Relaxed point defects in TiSn2O4 (P42/mbc)

Each is one defect in a periodic cell, named by the atoms that it adds and removes. Nearby atoms may have rearranged, and its site needn't be the most stable one. Unless it was free, the lattice is the bulk crystal's, which may come from another functional.

Ti in place of one O atom (O31Sn16Ti9, charge -1, atomic moments summing to 0.8 μB), loosely relaxed in r2SCAN:
56
Lattice="0 8.5346 -5.9222 8.5346 0 -5.9222 -8.5346 0 -5.9222" pbc="T T T"
Sn 1.304 8.13 -15.185
O -3.266 7.721 -14.704
Ti -0.289 3.983 -13.47
Ti 1.802 5.927 -13.531
O -1.647 5.356 -13.308
O 3.122 7.137 -13.229
Ti 4.363 8.524 -13.215
Sn -0.624 6.81 -12.153
Sn 1.174 1.391 -11.823
O -0.802 3.2 -11.772
Sn -5.586 5.664 -11.799
O -3.515 7.581 -11.825
O 5.213 7.596 -11.754
Sn -3.023 2.871 -11.733
Sn 2.896 5.194 -11.129
O 1.481 2.928 -10.378
O 7.038 5.614 -10.367
O -1.189 5.697 -10.378
Ti -4.242 8.503 -10.389
O -2.839 1.377 -10.273
O -5.645 7.096 -10.263
Ti 4.241 8.533 -10.289
Ti -0.045 4.179 -10.237
O 2.917 7.155 -10.239
Sn -2.809 5.617 -8.996
Sn -5.695 2.988 -8.894
O -1.047 3.37 -8.858
O -7.687 4.975 -8.936
Sn 5.485 5.535 -8.935
O -3.16 7.773 -8.853
O 3.148 0.803 -8.821
Sn 2.937 2.98 -8.777
O 1.098 5.112 -8.838
Sn 1.335 7.295 -8.834
Sn -1.511 1.211 -8.688
O 5.68 1.436 -7.364
O -3.08 1.53 -7.38
O 1.373 2.819 -7.392
O -7.153 2.899 -7.389
Ti 0.005 4.265 -7.379
O -1.411 5.675 -7.425
Ti -4.336 0.004 -7.306
O 2.775 7.189 -7.322
O -0.923 3.184 -6.001
O 3.448 1.032 -5.866
Sn 1.268 1.335 -5.909
Sn -3.04 2.955 -5.857
O 0.809 5.294 -5.91
Sn -1.201 7.103 -5.877
O -5.2 1.008 -5.843
O 1.357 2.81 -4.457
Ti -0.09 4.196 -4.479
O -2.951 1.419 -4.437
O -1.182 3.233 -3.149
O 3.186 0.871 -2.951
Sn -1.46 1.088 -3.005

Ti in place of one O atom (O31Sn16Ti9, charge -3, atomic moments summing to 2.5 μB), loosely relaxed in r2SCAN:
56
Lattice="0 8.5346 -5.9222 8.5346 0 -5.9222 -8.5346 0 -5.9222" pbc="T T T"
Sn 1.301 7.247 -14.912
O -3.249 7.704 -14.818
O -1.661 5.587 -13.404
Ti -0.012 4.49 -13.299
O 2.718 7.362 -13.303
O -0.764 3.311 -11.855
Sn 2.641 4.507 -11.922
Sn -5.568 5.608 -11.852
Sn -1.263 6.953 -11.868
O -3.378 7.525 -11.859
Sn 1.306 1.413 -11.83
Sn -2.916 2.986 -11.825
Ti 1.479 6.875 -11.849
O 5.166 7.527 -11.824
O 1.6 3.035 -10.474
O -2.885 1.467 -10.366
Ti -0.001 4.494 -10.427
O 7.132 5.68 -10.407
O 2.705 7.345 -10.382
O -1.64 5.603 -10.311
O -5.579 7.082 -10.346
Ti -4.221 8.5 -10.314
O -7.451 5.125 -9.06
Sn 5.526 5.57 -9.068
O 3.253 0.902 -8.998
Sn -5.599 2.977 -8.99
Sn -1.369 1.298 -8.943
O -1.029 3.41 -8.864
O 7.488 3.421 -8.944
O -5.302 0.89 -8.781
Sn 2.954 2.994 -8.793
O 1.067 5.157 -8.756
O -3.239 7.673 -8.842
Sn -3.012 5.539 -8.746
Sn 1.316 7.283 -8.748
O 1.368 2.791 -7.454
Ti -0.028 4.24 -7.461
Ti -4.231 -0.001 -7.416
O -2.809 1.396 -7.416
O 5.633 1.495 -7.395
O -1.431 5.644 -7.379
O 2.928 7.111 -7.395
Ti 4.249 0.04 -7.326
O -6.989 3.003 -7.331
O -5.057 1.033 -5.911
O 3.365 1.187 -5.904
Sn 1.243 1.391 -5.94
Sn -2.911 2.81 -5.87
O -0.774 3.17 -5.947
O 0.841 5.289 -5.943
Sn -1.24 7.16 -5.948
Ti 4.241 0.036 -4.517
O -2.747 1.311 -4.42
O 1.352 2.78 -4.42
Ti -0.024 4.24 -4.422
Sn -1.347 1.314 -2.857

Ti in place of one Sn atom (O32Sn15Ti9, charge +2), loosely relaxed in r2SCAN:
56
Lattice="0 8.5346 -5.9222 8.5346 0 -5.9222 -8.5346 0 -5.9222" pbc="T T T"
Sn 1.4 7.274 -14.721
O -3.258 7.714 -14.735
Ti -4.36 8.512 -13.376
Ti -0.068 4.302 -13.341
O -1.454 5.599 -13.292
O 2.959 7.081 -13.31
Ti 4.306 8.509 -13.292
Sn 3.011 5.568 -11.853
Sn -5.484 5.664 -11.852
Ti 1.363 1.769 -11.843
O -0.674 3.048 -11.844
O 0.815 5.248 -11.845
Sn -1.351 7.166 -11.849
O 5.253 7.54 -11.848
O -3.528 7.582 -11.848
O 1.475 2.798 -10.382
O -1.454 5.6 -10.406
O 7.262 5.785 -10.362
O 2.967 7.071 -10.384
Ti 4.299 8.51 -10.393
O -2.843 1.362 -10.337
Ti -0.066 4.306 -10.349
O -5.713 7.11 -10.336
Ti -4.362 8.508 -10.308
Sn -5.576 2.976 -8.955
Sn 5.675 5.526 -8.989
Sn 1.401 7.272 -8.981
O -3.26 7.709 -8.954
O -1.019 3.44 -8.864
O 7.52 3.438 -8.904
O 1.023 5.069 -8.946
O 3.208 0.812 -8.817
Sn 2.965 2.982 -8.799
O -7.51 5.071 -8.822
Sn -2.856 5.522 -8.787
Sn -1.474 1.253 -8.748
O 5.695 1.362 -7.439
O -3.088 1.486 -7.378
O -7.068 2.796 -7.384
O 1.413 2.868 -7.397
Ti 0.048 4.273 -7.396
O -1.279 5.779 -7.407
O 2.818 7.117 -7.438
O -5.546 0.937 -5.926
O 3.455 0.985 -5.927
Sn 1.258 1.368 -5.918
Sn 5.62 2.826 -5.926
Sn -3.032 3.006 -5.917
O -0.842 3.277 -5.921
O 0.891 5.265 -5.926
Sn -1.105 7.25 -5.928
O -3.08 1.474 -4.475
Ti 0.055 4.275 -4.45
O 1.42 2.877 -4.449
Sn -1.467 1.25 -3.102
O 3.206 0.809 -3.041

Ti in place of one Sn atom (O32Sn15Ti9, charge +1, atomic moments summing to 0.8 μB), loosely relaxed in r2SCAN:
56
Lattice="0 8.5346 -5.9222 8.5346 0 -5.9222 -8.5346 0 -5.9222" pbc="T T T"
Sn 1.404 7.285 -14.764
O -3.251 7.711 -14.759
Ti -4.329 8.52 -13.354
Ti -0.047 4.287 -13.349
O -1.439 5.61 -13.3
O 2.929 7.102 -13.319
Ti 4.292 8.517 -13.301
Sn -5.498 5.638 -11.853
Sn 2.994 5.605 -11.853
Ti 1.492 1.823 -11.839
O -0.708 3.127 -11.842
O 0.826 5.258 -11.847
Sn -1.314 7.15 -11.849
O 5.193 7.535 -11.847
O -3.483 7.557 -11.848
O -1.437 5.612 -10.396
O 7.213 5.74 -10.363
O 2.933 7.093 -10.376
Ti 4.287 8.516 -10.389
O -2.85 1.367 -10.348
O 1.423 2.82 -10.291
Ti -0.044 4.288 -10.342
O -5.672 7.089 -10.337
Ti -4.331 8.516 -10.334
Sn -5.613 2.983 -8.959
Sn 5.66 5.527 -8.954
O -1.033 3.435 -8.87
O 7.503 3.437 -8.9
O -7.526 5.093 -8.856
O 1.004 5.094 -8.906
Sn 1.406 7.285 -8.934
O -3.253 7.706 -8.93
O 3.216 0.814 -8.842
Sn -1.437 1.246 -8.797
Sn 2.924 2.983 -8.791
Sn -2.88 5.521 -8.827
O -7.128 2.805 -7.475
O 5.688 1.368 -7.425
O -3.019 1.453 -7.391
O 1.387 2.862 -7.382
Ti 0.009 4.273 -7.4
O -1.338 5.726 -7.405
O 2.86 7.096 -7.437
O -5.381 0.929 -5.926
O 3.438 0.997 -5.927
Sn 1.239 1.363 -5.916
Sn 5.618 2.844 -5.924
Sn -3.02 2.953 -5.919
O -0.857 3.263 -5.919
O 0.864 5.273 -5.927
Sn -1.137 7.22 -5.93
O -3.013 1.444 -4.46
O 1.401 2.876 -4.464
Ti 0.017 4.276 -4.45
Sn -1.431 1.248 -3.054
O 3.213 0.812 -3.017

Sn in place of one O atom (O31Sn17Ti8, charge +2), loosely relaxed in r2SCAN:
56
Lattice="0 8.5346 -5.9222 8.5346 0 -5.9222 -8.5346 0 -5.9222" pbc="T T T"
Sn 1.338 7.278 -14.838
O -3.292 7.671 -14.841
Ti -4.331 8.515 -13.354
Ti 0.015 4.294 -13.32
O -1.399 5.679 -13.341
O 2.71 7.232 -13.187
Sn 4.108 5.576 -12.216
O -0.852 3.279 -11.855
O 0.852 5.252 -11.869
Sn -1.339 7.219 -11.908
O -3.482 7.467 -11.853
Sn 1.253 1.423 -11.837
Sn -2.976 3.024 -11.843
Sn -5.534 5.631 -11.831
O 5.128 7.525 -11.825
Sn 1.888 6.937 -11.198
O -2.745 1.452 -10.377
O 1.354 2.888 -10.352
O 7.088 5.648 -10.407
O -1.307 5.773 -10.375
Ti -4.288 8.485 -10.376
Ti -0.025 4.296 -10.344
O -5.677 7.114 -10.338
Sn -2.881 5.515 -8.987
O 3.225 0.872 -8.898
Sn -5.686 3.013 -8.891
Sn 2.857 3.095 -8.919
O 7.483 3.44 -8.895
O -1.062 3.46 -8.892
O -7.542 5.119 -8.915
O 0.993 5.151 -8.878
Sn 5.647 5.496 -8.882
Sn -1.292 1.312 -8.781
O -3.341 7.688 -8.811
Sn 0.981 7.272 -8.365
Ti 4.215 0.144 -7.454
O -2.892 1.36 -7.42
O 5.586 1.49 -7.397
O -7.162 2.869 -7.421
O 1.385 2.937 -7.42
Ti -0.037 4.271 -7.379
O -1.425 5.688 -7.438
O 2.841 7.121 -7.416
O -5.098 1.014 -5.923
Sn 1.154 1.476 -5.946
Sn -3.002 2.736 -5.871
O -0.849 3.218 -5.942
O 0.797 5.317 -5.93
Sn -1.204 7.142 -5.924
O 3.408 0.98 -5.846
Ti 4.474 0.195 -4.426
O -2.814 1.274 -4.431
O 1.366 2.889 -4.443
Ti -0.034 4.277 -4.425
O 3.258 0.812 -3.026
Sn -1.393 1.293 -2.9

Sn in place of one O atom (O31Sn17Ti8, charge +4), loosely relaxed in r2SCAN:
56
Lattice="0 8.5346 -5.9222 8.5346 0 -5.9222 -8.5346 0 -5.9222" pbc="T T T"
Sn 1.296 7.323 -14.895
O -3.316 7.69 -14.812
Ti -0.138 4.187 -13.471
O -1.312 5.729 -13.32
O 2.745 7.194 -13.346
Ti -4.345 8.498 -13.347
Sn -5.583 5.633 -11.863
Sn -1.33 7.274 -11.868
Sn 1.291 1.482 -11.837
O -0.834 3.374 -11.845
Sn 5.016 5.309 -11.844
Sn 2.178 5.915 -11.848
O -3.495 7.424 -11.848
O 5.115 7.531 -11.844
O 6.693 5.579 -10.518
O -2.958 1.4 -10.38
O 1.405 3.007 -10.386
O -1.269 5.763 -10.379
O -5.713 7.119 -10.387
Ti -4.34 8.471 -10.363
O 2.753 7.185 -10.337
Ti -0.127 4.2 -10.238
Sn -2.963 5.566 -9.146
Sn -1.434 1.131 -8.984
O -7.687 5.127 -8.981
O 3.193 0.841 -8.926
Sn -5.667 3.031 -8.888
Sn 2.87 3.017 -8.87
O -1.112 3.398 -8.9
O 7.417 3.391 -8.887
O -3.318 7.683 -8.854
O 0.864 5.124 -8.785
Sn 1.287 7.317 -8.8
Sn 5.555 5.573 -8.657
Ti 4.192 0.033 -7.422
O -2.826 1.256 -7.43
O 5.545 1.427 -7.403
O 1.319 2.866 -7.406
O -7.142 2.994 -7.385
Ti -0.035 4.158 -7.385
O 2.8 7.161 -7.369
O -1.863 5.563 -7.265
O 3.365 1.016 -5.918
O -5.03 1.097 -5.91
Sn 1.192 1.345 -5.912
Sn -2.941 2.532 -5.9
Sn 5.432 2.904 -5.912
O -0.874 3.124 -5.925
O 0.603 5.317 -5.932
Sn -1.089 7.168 -5.94
Ti -0.034 4.174 -4.479
Ti 4.193 0.032 -4.448
O -2.785 1.197 -4.429
O 1.333 2.889 -4.446
O 3.199 0.857 -2.934
Sn -1.433 1.131 -2.84

Sn in place of one O atom (O31Sn17Ti8, charge -2), loosely relaxed in r2SCAN:
56
Lattice="0 8.5346 -5.9222 8.5346 0 -5.9222 -8.5346 0 -5.9222" pbc="T T T"
O -3.29 7.686 -14.87
Sn 1.397 7.233 -14.721
O 3.045 7.042 -13.469
Ti -4.279 8.532 -13.355
Ti 0.013 4.201 -13.322
O -1.301 5.68 -13.345
O -0.9 3.202 -11.854
O 0.884 5.075 -11.873
Sn 3.144 5.602 -11.884
Sn -1.157 7.214 -11.868
Sn 1.252 1.339 -11.817
O -3.44 7.514 -11.805
O 5.047 7.53 -11.806
Sn -5.504 5.649 -11.73
Sn 7.238 7.177 -11.742
Sn 1.738 7.616 -10.636
O -3.013 1.64 -10.354
Ti -0.057 4.244 -10.388
O 7.099 5.587 -10.356
O -1.414 5.664 -10.423
O -5.752 7.221 -10.368
O 1.345 2.815 -10.324
Sn -1.388 1.26 -8.983
Sn 2.937 3.043 -8.99
O -3.195 7.702 -8.968
O 3.274 0.886 -8.886
Sn -5.687 3.035 -8.889
O 7.499 3.365 -8.901
O -7.479 5.046 -8.902
O 0.88 5.165 -8.921
Sn -2.909 5.552 -8.926
O -5.223 0.92 -8.779
O -1.034 3.406 -8.849
Sn 5.671 5.529 -8.828
Sn 0.951 7.324 -8.099
Ti 4.298 0.032 -7.457
O -2.788 1.319 -7.411
O 5.854 1.263 -7.429
O -7.193 2.75 -7.445
O 1.566 3.142 -7.414
Ti -0.004 4.349 -7.44
O -1.505 5.653 -7.344
O 2.924 7.072 -7.345
Sn 1.209 1.497 -6.156
O 3.531 1.155 -6.127
Sn 5.48 2.872 -6.121
Sn -2.947 2.863 -6.018
O -0.776 3.207 -5.957
O -5.117 1.048 -5.937
O 0.831 5.32 -5.869
Ti -4.243 0.001 -4.496
Ti 4.296 0.119 -4.474
O -2.887 1.445 -4.464
O 1.381 2.817 -4.494
Ti 0.002 4.221 -4.455
Sn -1.33 1.217 -3.098

Sn in place of one O atom (O31Sn17Ti8, charge +3, atomic moments summing to 0.7 μB), loosely relaxed in r2SCAN:
56
Lattice="0 8.5346 -5.9222 8.5346 0 -5.9222 -8.5346 0 -5.9222" pbc="T T T"
Sn 1.344 7.279 -14.865
Ti -4.334 8.516 -13.36
Ti 0 4.284 -13.328
O -1.457 5.644 -13.346
O 2.736 7.186 -13.204
Sn 4.05 5.567 -12.142
Sn 1.234 1.419 -11.87
Sn -2.974 3.02 -11.867
O -0.847 3.255 -11.86
Sn -1.397 7.142 -11.889
O -3.49 7.459 -11.856
O 0.79 5.281 -11.85
Sn -5.492 5.613 -11.818
O 5.104 7.49 -11.81
Sn 1.734 7.067 -11.297
O -2.75 1.464 -10.371
O 7.081 5.62 -10.412
O -1.451 5.687 -10.367
Ti -4.293 8.499 -10.381
O 1.306 2.857 -10.343
Ti -0.038 4.262 -10.345
O -5.654 7.108 -10.333
Sn 2.872 3.083 -8.969
O 3.237 0.866 -8.886
Sn -5.656 3.051 -8.886
O 7.503 3.427 -8.904
O -1.076 3.475 -8.856
O -7.555 5.127 -8.907
O 0.985 5.145 -8.902
Sn 5.612 5.49 -8.905
O 5.208 7.659 -8.932
Sn -1.283 1.315 -8.788
Sn -2.857 5.536 -8.846
O -3.324 7.685 -8.815
Sn 1.001 7.246 -8.371
Ti 4.254 0.14 -7.459
O -2.873 1.332 -7.411
O 5.619 1.464 -7.4
O -7.144 2.903 -7.416
O 1.439 2.96 -7.42
Ti -0.001 4.274 -7.372
O -1.313 5.778 -7.435
O 2.837 7.115 -7.398
Sn 1.221 1.518 -5.953
O -0.818 3.215 -5.954
O -5.103 1.008 -5.92
O 3.417 0.991 -5.864
Sn -2.988 2.755 -5.895
O 0.827 5.327 -5.932
Sn -1.207 7.179 -5.848
Ti 4.466 0.22 -4.424
O -2.81 1.283 -4.45
O 1.4 2.906 -4.446
Ti -0.021 4.279 -4.425
O 3.276 0.845 -3.025
Sn -1.371 1.276 -2.927

One Sn vacancy (O64Sn31Ti16, charge -2), relaxed in r2SCAN:
111
Lattice="-8.5346 -8.5346 0 8.5346 -8.5346 0 0 -8.5346 11.8444" pbc="T T T"
O -0.983 -13.775 0.002
O 0.835 -11.85 -0.001
Sn 2.971 -11.484 0.011
Sn -5.501 -11.405 0.009
Sn -1.263 -9.978 0.005
O -3.446 -9.608 0.003
O 5.17 -9.542 0.005
O 3.427 -7.552 0.001
O -0.831 -5.277 0.001
O 0.855 -3.251 0.001
Sn -1.185 -1.333 0.005
Ti -4.303 -8.515 1.438
Ti 0.003 -12.936 1.457
O -1.423 -11.39 1.513
O 2.887 -9.97 1.473
O -5.664 -9.942 1.495
Ti 4.279 -8.558 1.485
O -2.851 -7.145 1.503
O 5.651 -7.139 1.493
O 1.403 -5.67 1.475
Ti 0.01 -4.263 1.482
O -1.358 -2.826 1.472
O 1.224 -14.239 1.582
Sn 2.804 -14.097 2.872
Sn 5.665 -11.557 2.918
Sn 1.369 -9.813 2.93
O -1.023 -5.097 2.941
Sn -1.368 -15.801 2.957
O -1.078 -13.638 3.028
O 0.992 -11.947 2.999
Sn -2.869 -11.53 2.967
Sn -7.139 -9.775 2.967
O -3.23 -9.359 2.994
O 5.281 -9.396 2.962
O -5.303 -7.722 2.983
O 3.251 -7.711 2.951
Sn -1.392 -7.293 2.979
Sn 2.884 -5.54 2.955
O 1.03 -3.436 2.957
O -2.87 -15.697 4.439
Ti -0.005 -12.782 4.427
O 7.124 -11.414 4.422
O 2.849 -9.935 4.431
Ti -4.258 -8.547 4.421
O 1.398 -5.668 4.429
Ti -0.003 -4.269 4.444
O 1.415 -14.168 4.469
O -1.398 -11.387 4.478
O -5.659 -9.943 4.453
Ti 4.259 -8.543 4.452
O -2.876 -7.134 4.456
O 0.83 -20.308 5.894
Sn -1.27 -18.458 5.896
O -5.108 -16.052 5.907
O 3.427 -16.051 5.939
Sn 1.263 -15.675 5.911
Sn -3.006 -14.197 5.899
Sn 5.531 -14.195 5.937
O -0.839 -13.832 5.948
Sn -5.537 -11.411 5.943
Sn 2.994 -11.413 5.916
O -3.438 -9.567 5.941
O 5.098 -9.569 5.91
Sn 1.264 -7.141 5.922
O -0.836 -5.297 5.897
O 0.826 -11.774 5.955
Sn -1.272 -9.925 5.965
Ti -0.001 -21.323 7.419
O -1.398 -19.93 7.37
O 2.844 -18.459 7.416
Ti -4.261 -17.079 7.428
Ti 4.255 -17.073 7.399
O -2.884 -15.66 7.394
O 5.657 -15.686 7.411
O -7.122 -14.18 7.38
O 1.392 -14.213 7.417
Ti -0.006 -12.812 7.404
O -1.418 -11.426 7.424
O 2.869 -9.935 7.392
O -1.08 -22.172 8.819
O 0.996 -20.486 8.846
Sn -2.867 -20.068 8.878
Sn 1.374 -18.353 8.925
O -3.231 -17.897 8.851
O 5.281 -17.931 8.883
O -5.305 -16.261 8.869
O 3.251 -16.247 8.905
Sn -1.392 -15.832 8.866
Sn 7.167 -15.801 8.887
Sn 2.882 -14.076 8.889
O -1.024 -13.635 8.909
O 1.026 -11.971 8.886
Sn -2.872 -11.559 8.929
Sn 1.395 -9.776 8.88
Sn -5.734 -14.102 8.983
O 1.216 -22.78 10.266
O -1.423 -19.922 10.336
O -2.845 -15.694 10.346
Ti 0.002 -21.47 10.39
O -5.661 -18.489 10.351
O 2.898 -18.517 10.377
Ti -4.302 -17.06 10.41
Ti 4.285 -17.097 10.367
O 5.658 -15.684 10.358
O 1.408 -14.194 10.372
Ti 0.009 -12.794 10.365
O -1.358 -11.357 10.375
O -4.986 -16.08 11.843
Sn 1.257 -15.689 11.839
Sn -3.023 -14.235 11.838
Sn 5.451 -14.197 11.841
